Relaxed surfaces of SbTe4Rb11 (I4/m)

Miller indices refer to the conventional cell with roughly a = 13.2 Å, c = 8.3 Å. A slab's termination, or an adsorbate's site, needn't be the most stable one. Unless it was free, the lattice is the bulk crystal's, which may come from another functional.

A (211) slab (66 Rb, 6 Sb and 24 Te atoms), relaxed in r2SCAN+rVV10:
96
Lattice="15.6033 0 0 -6.3965 19.3438 0 0 0 30.3583" pbc="T T F"
Rb 7.032 16.865 8.12
Rb 2.219 2.416 8.644
Rb -0.918 12.11 8.647
Rb 9.21 10.38 8.791
Rb 12.226 1.053 8.881
Rb 7.751 4.563 8.941
Rb 4.381 13.918 8.884
Rb 13.413 6.57 9.029
Rb 3.361 8.336 9
Rb -4.938 16.049 8.959
Rb 0.297 18.06 8.983
Te 3.815 17.438 9.807
Te 7.829 13.75 9.924
Te 6.798 7.889 9.958
Sb 9.153 19.23 10.033
Te 5.51 1.909 10.333
Te 11.012 4.029 10.274
Te 1.302 5.568 10.271
Sb -3.118 9.842 10.33
Te -1.73 15.312 10.278
Te 2.286 11.527 10.422
Rb 14.368 3.227 11.326
Rb 11.138 13.016 11.329
Rb -3.068 18.529 11.411
Rb 8.978 1.274 11.481
Rb 4.734 5.331 11.455
Rb 10.1 7.298 11.502
Rb 0.131 8.782 11.495
Rb 5.807 10.994 11.478
Rb 1.623 14.972 11.499
Rb 6.945 16.804 11.732
Rb -0.918 12.282 12.653
Rb 2.342 2.725 12.765
Rb 6.867 7.684 13.656
Rb 3.69 17.339 13.684
Rb 9.027 19.261 13.817
Rb 11.257 3.966 13.935
Rb 8.052 13.552 13.86
Rb -1.914 15.802 13.936
Rb 5.867 1.984 14.016
Rb 1.254 6.142 13.971
Rb 12.194 9.624 13.955
Rb 2.648 11.627 14.073
Te -0.827 3.351 14.961
Te -4.098 13.107 14.987
Te -3.207 18.995 15.096
Te 9.21 1.135 15.183
Sb 4.603 5.235 15.179
Te -0.004 9.336 15.175
Sb 1.405 14.907 15.179
Te 6.018 10.82 15.262
Te 10.034 7.12 15.397
Te 6.909 16.708 15.371
Rb 3.34 8.487 16.343
Rb 0.162 18.188 16.285
Rb 12.617 0.847 16.404
Rb 7.953 4.329 16.388
Rb -2.05 6.505 16.423
Rb 4.724 14.012 16.423
Rb 9.387 10.554 16.541
Rb -5.241 16.263 16.499
Rb 2.339 2.787 16.702
Rb -0.88 12.476 16.674
Rb 6.865 7.746 17.594
Rb 3.729 17.533 17.705
Rb -4.135 13.01 18.626
Rb 9.076 1.689 18.863
Rb -0.893 3.173 18.856
Rb 4.473 5.14 18.903
Rb 0.228 9.197 18.877
Rb 5.878 11.286 18.947
Rb 1.187 14.843 18.859
Rb -2.997 18.821 18.88
Rb 10.442 7.244 19.033
Rb 7.275 16.799 19.029
Te 0.524 18.287 19.937
Sb 12.325 0.629 20.028
Te 3.696 8.562 20.025
Te 7.905 4.903 20.088
Te -1.805 6.442 20.084
Te 4.54 14.503 20.081
Sb 9.261 10.585 20.326
Te 2.409 2.582 20.401
Te -5.018 16.065 20.434
Te -1.005 12.376 20.552
Rb 11.397 3.901 21.329
Rb 5.846 2.135 21.358
Rb 1.456 5.908 21.417
Rb 2.513 11.755 21.376
Rb 7.748 13.766 21.4
Rb -3.02 9.418 21.477
Rb -1.57 15.897 21.475
Rb -0.003 0.091 21.568
Rb 6.988 8.055 21.714
Rb 3.729 17.705 21.711
Rb -4.222 12.95 22.238

A (210) slab (44 Rb, 4 Sb and 16 Te atoms), relaxed in r2SCAN+rVV10:
64
Lattice="8.4752 0 0 0 29.2946 0 0 0 25.2772" pbc="T T F"
Rb 2.2 8.694 7.907
Rb 6.276 8.694 7.907
Rb 1.873 20.717 7.918
Rb 6.602 20.717 7.918
Te 0 0.062 7.991
Rb 1.874 14.432 8.046
Rb 6.601 14.432 8.046
Rb 2.024 2.971 8.143
Rb 6.452 2.971 8.143
Rb 2.081 26.475 8.068
Rb 6.395 26.475 8.068
Sb 0 17.574 8.201
Rb 4.238 17.596 8.331
Te 0 11.437 8.442
Te 0 23.665 8.365
Te 0 5.917 8.495
Te 4.238 20.438 10.716
Te 4.238 14.93 10.874
Sb 4.238 8.797 11.012
Rb 1.902 29.214 11.043
Rb 6.573 29.214 11.043
Te 4.238 2.662 11.087
Rb 0 8.766 11.148
Te 4.238 26.401 11.12
Rb 2.273 11.877 11.189
Rb 6.202 11.877 11.189
Rb 2.115 23.414 11.228
Rb 6.36 23.414 11.228
Rb 2.289 5.717 11.261
Rb 6.186 5.717 11.261
Rb 1.884 17.658 11.324
Rb 6.592 17.658 11.324
Rb 1.948 3.072 14.017
Rb 6.527 3.072 14.017
Rb 2.123 14.669 14.049
Rb 6.353 14.669 14.049
Rb 2.354 20.425 13.953
Rb 6.121 20.425 13.953
Rb 4.238 0.022 14.13
Rb 1.965 26.206 14.088
Rb 6.51 26.206 14.088
Te 0 6.126 14.19
Rb 2.335 8.869 14.234
Rb 6.14 8.869 14.234
Te 0 11.682 14.158
Sb 0 29.286 14.266
Te 0 23.153 14.403
Te 0 17.645 14.561
Te 4.238 2.871 16.783
Te 4.238 26.646 16.835
Te 4.238 14.418 16.912
Rb 0 20.487 16.946
Rb 2.214 5.817 17.134
Rb 6.261 5.817 17.134
Sb 4.238 20.509 17.076
Rb 2.157 11.608 17.209
Rb 6.318 11.608 17.209
Rb 2.363 23.651 17.231
Rb 6.112 23.651 17.231
Te 4.238 8.727 17.287
Rb 2.038 0.094 17.37
Rb 6.437 0.094 17.37
Rb 2.364 17.366 17.359
Rb 6.111 17.366 17.359

A (321) slab (44 Rb, 4 Sb and 16 Te atoms), relaxed in r2SCAN+rVV10 with the first 30 atoms held:
64
Lattice="10.187 0 0 1.3732 21.3791 0 0 0 30.4834" pbc="T T F"
Te 10.162 5.669 12.286
Rb 4.852 21.294 12.33
Rb 1.568 8.953 12.515
Te 5.319 3.021 12.681
Rb 9.677 18.319 12.857
Rb 6.658 6.321 13.117
Sb 0 0 13.35
Rb 4.902 15.059 13.582
Rb 1.883 3.06 13.842
Te 6.241 18.358 14.018
Rb 9.992 12.426 14.184
Rb 6.708 0.085 14.369
Te 1.398 15.71 14.413
Rb 5.062 9.465 14.629
Rb 8.424 3.473 15.019
Rb 2.973 18.86 15.41
Te 6.637 12.615 15.626
Rb 10.141 6.861 15.67
Rb 8.229 15.899 15.854
Te 1.793 9.967 16.021
Rb 4.779 3.886 16.196
Rb 3.132 13.266 16.457
Sb 6.661 6.946 16.689
Rb 10.191 0.625 16.922
Rb 8.544 10.006 17.182
Te 1.342 3.925 17.357
Rb 6.467 19.372 17.524
Rb 3.182 7.031 17.708
Te 6.686 1.277 17.752
Rb 1.536 16.411 17.969
Rb 3.344 16.849 7.74
Rb 6.549 11.09 8.546
Rb 8.445 14.42 8.696
Te 4.549 19.954 9.03
Rb 2.807 11.207 9.213
Rb 11.375 20.559 9.408
Te 10.348 17.198 9.484
Sb 4.958 14.151 9.822
Rb 8.459 7.893 10.087
Rb 6.833 17.632 10.23
Te 9.679 11.244 10.486
Rb 3.334 5.307 10.689
Te 4.939 8.65 10.861
Rb 1.495 14.363 11.061
Rb 8.523 2.533 11.181
Rb 3.119 17.922 11.609
Rb 6.502 11.83 12.093
Rb 4.872 10.554 18.48
Rb 8.16 4.291 18.763
Te 3.104 19.633 19.003
Rb 3.394 1.332 19.119
Rb 6.687 13.836 19.054
Rb 1.185 10.874 19.421
Te 8.317 16.947 19.42
Rb 9.858 20.064 19.949
Sb 3.184 13.742 20.089
Rb 6.596 7.715 20.435
Rb 1.742 5.215 20.78
Rb 4.797 16.974 20.757
Te 8.058 10.961 20.856
Te 3.152 8.336 21.205
Rb 10.047 14.404 21.313
Rb 4.807 11.53 22.365
Rb 10.609 9.749 22.937

A (321) slab (44 Rb, 4 Sb and 16 Te atoms), relaxed in r2SCAN+rVV10 with the first 30 atoms held:
64
Lattice="10.187 0 0 1.3732 21.3791 0 0 0 30.4834" pbc="T T F"
Te 10.162 5.669 12.286
Rb 4.852 21.294 12.33
Rb 1.568 8.953 12.515
Te 5.319 3.021 12.681
Rb 9.677 18.319 12.857
Rb 6.658 6.321 13.117
Sb 0 0 13.35
Rb 4.902 15.059 13.582
Rb 1.883 3.06 13.842
Te 6.241 18.358 14.018
Rb 9.992 12.426 14.184
Rb 6.708 0.085 14.369
Te 1.398 15.71 14.413
Rb 5.062 9.465 14.629
Rb 8.424 3.473 15.019
Rb 2.973 18.86 15.41
Te 6.637 12.615 15.626
Rb 10.141 6.861 15.67
Rb 8.229 15.899 15.854
Te 1.793 9.967 16.021
Rb 4.779 3.886 16.196
Rb 3.132 13.266 16.457
Sb 6.661 6.946 16.689
Rb 10.191 0.625 16.922
Rb 8.544 10.006 17.182
Te 1.342 3.925 17.357
Rb 6.467 19.372 17.524
Rb 3.182 7.031 17.708
Te 6.686 1.277 17.752
Rb 1.536 16.411 17.969
Rb 3.34 16.847 7.737
Rb 6.553 11.082 8.542
Rb 8.449 14.416 8.689
Te 4.55 19.948 9.028
Rb 2.807 11.202 9.206
Rb 11.378 20.56 9.41
Te 10.347 17.198 9.483
Sb 4.96 14.147 9.812
Rb 8.46 7.892 10.09
Rb 6.831 17.627 10.236
Te 9.681 11.248 10.476
Rb 3.334 5.309 10.692
Te 4.939 8.653 10.852
Rb 1.498 14.364 11.063
Rb 8.522 2.539 11.181
Rb 3.115 17.927 11.617
Rb 6.505 11.826 12.094
Rb 4.872 10.551 18.484
Rb 8.164 4.291 18.778
Te 3.106 19.637 18.994
Rb 3.397 1.34 19.139
Rb 6.685 13.838 19.054
Rb 1.181 10.889 19.433
Te 8.321 16.948 19.416
Rb 9.862 20.065 19.96
Sb 3.185 13.755 20.079
Rb 6.588 7.701 20.438
Rb 1.728 5.213 20.796
Te 8.044 10.959 20.848
Rb 4.8 16.982 20.754
Te 3.144 8.345 21.191
Rb 10.044 14.393 21.319
Rb 4.783 11.528 22.364
Rb 10.517 9.586 22.922

A (110) slab (22 Rb, 2 Sb and 8 Te atoms), relaxed in r2SCAN+rVV10 with the first 18 atoms held:
32
Lattice="8.4752 0 0 4.2376 9.2638 0 0 0 34.4275" pbc="T T F"
Sb 0 0 12.582
Rb 4.238 0 12.582
Rb 1.919 2.948 13.464
Rb 6.557 2.948 13.464
Te 8.475 5.849 14.493
Rb 6.156 8.382 15.53
Rb 10.794 8.382 15.53
Te 4.238 1.911 15.997
Rb 2.119 4.632 17.214
Rb 6.356 4.632 17.214
Te 4.238 7.353 18.431
Rb 2.319 0.882 18.897
Rb 6.156 0.882 18.897
Te 8.475 3.415 19.934
Rb 6.557 6.316 20.964
Rb 10.394 6.316 20.964
Rb 0 0 21.846
Sb 4.238 0 21.846
Rb 5.596 5.504 8.053
Te 8.247 7.496 9.096
Rb 6.435 0.763 9.507
Rb 1.932 1.059 9.535
Te 4.325 3.41 10.626
Rb 10.651 6.234 11.432
Rb 6.153 6.322 11.798
Rb 2.322 2.942 22.63
Rb 6.299 3.03 22.996
Te 4.15 5.854 23.802
Rb 6.544 8.205 24.893
Rb 10.515 8.5 24.921
Te 8.703 1.768 25.331
Rb 2.88 3.759 26.374

A (211) slab (110 Rb, 10 Sb and 40 Te atoms), relaxed in r2SCAN+rVV10 with the first 62 atoms held:
160
Lattice="15.6033 0 0 -6.3965 19.3438 0 0 0 39.9971" pbc="T T F"
Te 9.211 1.157 15.209
Te 6.013 10.829 15.209
Te 10.067 7.068 15.421
Te 6.869 16.74 15.421
Rb 3.372 8.493 16.191
Rb 0.173 18.164 16.191
Rb 7.919 4.349 16.349
Rb 4.721 14.021 16.349
Rb 12.59 0.864 16.377
Rb -2.047 6.544 16.384
Rb 9.392 10.536 16.377
Rb -5.246 16.216 16.384
Rb 2.334 2.8 16.618
Rb -0.864 12.472 16.618
Rb 6.905 7.853 17.589
Rb 3.707 17.525 17.589
Rb -0.929 3.235 18.559
Rb -4.128 12.906 18.559
Rb 9.089 1.686 18.829
Rb 4.419 5.17 18.8
Rb 0.254 9.162 18.794
Rb 5.891 11.358 18.829
Rb 1.22 14.842 18.8
Rb -2.944 18.834 18.794
Rb 10.439 7.214 18.986
Rb 7.24 16.886 18.986
Te 3.743 8.638 19.756
Te 0.545 18.31 19.756
Sb 12.405 0.799 19.999
Te 7.798 4.878 19.969
Te -1.789 6.392 20.029
Sb 9.207 10.471 19.999
Te 4.6 14.55 19.969
Te -4.987 16.064 20.029
Te 2.266 2.632 20.241
Te -0.933 12.304 20.241
Rb 11.173 4.056 21.011
Rb 7.975 13.728 21.011
Rb 5.754 2.108 21.203
Rb 1.59 6.1 21.197
Rb -3.08 9.584 21.168
Rb 2.556 11.78 21.203
Rb -1.608 15.772 21.197
Rb -6.279 19.256 21.168
Rb 6.938 8.036 21.438
Rb 3.74 17.707 21.438
Rb -0.897 3.417 22.408
Rb -4.095 13.089 22.408
Rb 3.674 8.47 23.379
Rb 0.476 18.142 23.379
Rb 12.22 0.734 23.62
Rb 8.056 4.726 23.613
Rb -1.911 6.921 23.648
Rb 9.022 10.406 23.62
Rb 4.858 14.398 23.613
Rb -5.109 16.593 23.648
Rb 2.637 2.777 23.806
Rb -0.561 12.449 23.806
Te 11.545 4.202 24.576
Te 8.347 13.874 24.576
Te -0.004 0.441 24.788
Te -3.202 10.113 24.788
Rb 7.03 16.86 8.103
Rb 2.218 2.395 8.585
Rb -0.924 12.099 8.592
Rb 9.198 10.375 8.749
Rb 12.223 1.043 8.84
Rb 4.378 13.921 8.848
Rb 7.745 4.556 8.889
Rb 3.373 8.332 8.947
Rb -4.945 16.042 8.926
Rb 0.303 18.051 8.934
Rb 13.402 6.556 8.958
Te 3.818 17.444 9.784
Te 6.805 7.88 9.927
Te 7.819 13.752 9.905
Sb 9.15 19.223 10.011
Te 11 4.016 10.225
Te 1.299 5.558 10.187
Te -1.73 15.303 10.22
Te 5.512 1.896 10.282
Sb -3.127 9.82 10.268
Te 2.284 11.52 10.361
Rb 14.362 3.23 11.252
Rb 11.138 13 11.26
Rb 4.728 5.321 11.392
Rb 0.129 8.774 11.417
Rb 5.802 10.987 11.441
Rb 1.622 14.963 11.444
Rb -3.062 18.514 11.364
Rb 8.97 1.279 11.461
Rb 10.105 7.281 11.464
Rb 6.943 16.802 11.732
Rb -0.933 12.269 12.602
Rb 2.333 2.699 12.674
Rb 6.893 7.664 13.633
Rb 3.69 17.372 13.63
Rb 8.049 13.57 13.84
Rb 9.018 19.258 13.8
Rb 11.246 3.96 13.888
Rb 1.245 6.135 13.881
Rb 12.196 9.596 13.897
Rb -1.906 15.795 13.884
Rb 5.868 1.979 13.97
Rb 2.641 11.633 14.012
Te -0.845 3.36 14.869
Te -4.077 13.087 14.883
Te -3.204 19.003 15.035
Sb 4.588 5.219 15.097
Te -0.002 9.324 15.095
Sb 1.43 14.921 15.113
Sb 1.38 6.021 24.884
Te 2.812 11.618 24.902
Sb -1.777 15.723 24.9
Te 6.014 1.939 24.962
Te 6.887 7.855 25.114
Te 3.656 17.582 25.128
Rb 0.169 9.309 25.985
Rb -3.058 18.963 26.027
Rb 4.717 5.147 26.113
Rb 6.218 11.346 26.1
Rb 1.566 14.807 26.116
Rb 7.167 16.982 26.109
Rb 9.395 1.684 26.197
Rb 10.365 7.372 26.157
Rb -0.879 3.57 26.367
Rb -4.082 13.278 26.364
Rb 0.477 18.243 27.323
Rb 3.743 8.673 27.395
Rb 11.471 4.139 28.265
Rb 0.237 0.32 28.536
Rb 8.309 13.661 28.533
Rb 5.873 2.428 28.633
Rb 1.189 5.979 28.553
Rb -2.991 9.955 28.556
Rb 2.681 12.168 28.58
Rb -1.917 15.621 28.605
Rb 7.276 7.942 28.737
Rb 4.052 17.712 28.745
Te 0.526 9.422 29.636
Sb 5.938 11.122 29.729
Te -2.702 19.046 29.716
Te 4.541 5.639 29.777
Te 1.512 15.384 29.81
Te 7.414 16.926 29.772
Sb 9.264 1.719 29.986
Te 10.595 7.19 30.092
Te -3.995 13.062 30.07
Te -1.008 3.498 30.214
Rb 5.012 14.386 31.039
Rb 2.508 2.891 31.063
Rb 7.756 4.9 31.071
Rb -1.568 7.021 31.15
Rb -0.562 12.61 31.05
Rb -4.935 16.386 31.108
Rb 12.588 0.556 31.157
Rb 9.216 10.567 31.248
Rb 3.734 8.843 31.405
Rb 0.592 18.547 31.413
Rb 11.384 4.082 31.894
